Relaxed structures: Fm-3m Al(111) on P21/c Ba2Bi2O5(100)

14 cells of Al(111) on 2 of Ba2Bi2O5(100), with [1-43] along [01-1]; the film is strained by +0.2% and −4.7% in the plane and +2.0% along its normal. The learned potential PET-MAD placed the film on the substrate, for up to three pairs of terminations. DFT then relaxed up to 6 Å on each side of the interface, with the rest of the substrate held and the rest of the film rigid, and the same atoms of each slab alone.

The strained slab of Fm-3m Al(111) alone (Al84), relaxed in r2SCAN+rVV10:
84
Lattice="6.07 7.5427 0 -6.07 7.5427 0 0 0 25.6" pbc="T T F"
Al -1.246 2.615 6.927
Al 0.922 4.231 6.93
Al -1.68 5.308 6.93
Al 3.088 5.847 6.929
Al -4.282 6.386 6.929
Al 0.488 6.924 6.93
Al 5.258 7.463 6.932
Al -2.114 8.003 6.929
Al 2.655 8.54 6.93
Al -4.713 9.08 6.93
Al 0.054 9.618 6.927
Al -2.546 10.696 6.933
Al 2.221 11.235 6.929
Al -0.38 12.313 6.927
Al 0.356 2.777 9.285
Al -2.246 3.855 9.284
Al 2.524 4.394 9.286
Al -0.078 5.471 9.285
Al 4.692 6.01 9.285
Al -2.679 6.549 9.285
Al 2.091 7.089 9.284
Al -5.28 7.626 9.286
Al -0.512 8.166 9.284
Al 4.258 8.704 9.285
Al -3.113 9.243 9.286
Al 1.655 9.782 9.284
Al -0.945 10.859 9.284
Al 1.221 12.476 9.284
Al -0.231 1.313 11.626
Al 1.937 2.93 11.626
Al -0.664 4.007 11.626
Al -3.266 5.085 11.626
Al 1.503 5.624 11.626
Al -1.098 6.701 11.626
Al 3.671 7.24 11.626
Al -3.699 7.779 11.626
Al 1.07 8.317 11.626
Al -1.532 9.395 11.626
Al 3.238 9.934 11.626
Al 0.636 11.011 11.626
Al -1.965 12.089 11.626
Al 0.203 13.705 11.626
Al -1.243 2.571 13.969
Al 0.925 4.187 13.969
Al -1.676 5.264 13.969
Al 3.093 5.803 13.969
Al -4.278 6.342 13.969
Al 0.492 6.881 13.969
Al 5.261 7.42 13.969
Al -2.11 7.958 13.969
Al 2.659 8.497 13.969
Al -4.711 9.036 13.969
Al 0.058 9.575 13.969
Al -2.543 10.652 13.969
Al 2.226 11.191 13.969
Al -0.376 12.268 13.969
Al 0.348 2.72 16.309
Al -2.253 3.797 16.309
Al 2.516 4.336 16.309
Al -0.086 5.414 16.309
Al 4.684 5.952 16.309
Al -2.687 6.491 16.309
Al 2.082 7.03 16.309
Al -5.288 7.569 16.309
Al -0.519 8.107 16.309
Al 4.25 8.646 16.309
Al -3.121 9.185 16.309
Al 1.649 9.724 16.309
Al -0.953 10.801 16.309
Al 1.215 12.418 16.309
Al -0.232 1.266 18.673
Al 1.936 2.882 18.673
Al -0.666 3.96 18.673
Al -3.267 5.037 18.673
Al 1.502 5.576 18.673
Al -1.099 6.654 18.673
Al 3.67 7.192 18.673
Al -3.701 7.731 18.673
Al 1.069 8.27 18.673
Al -1.533 9.348 18.673
Al 3.236 9.886 18.673
Al 0.635 10.964 18.673
Al -1.966 12.041 18.673
Al 0.201 13.658 18.673
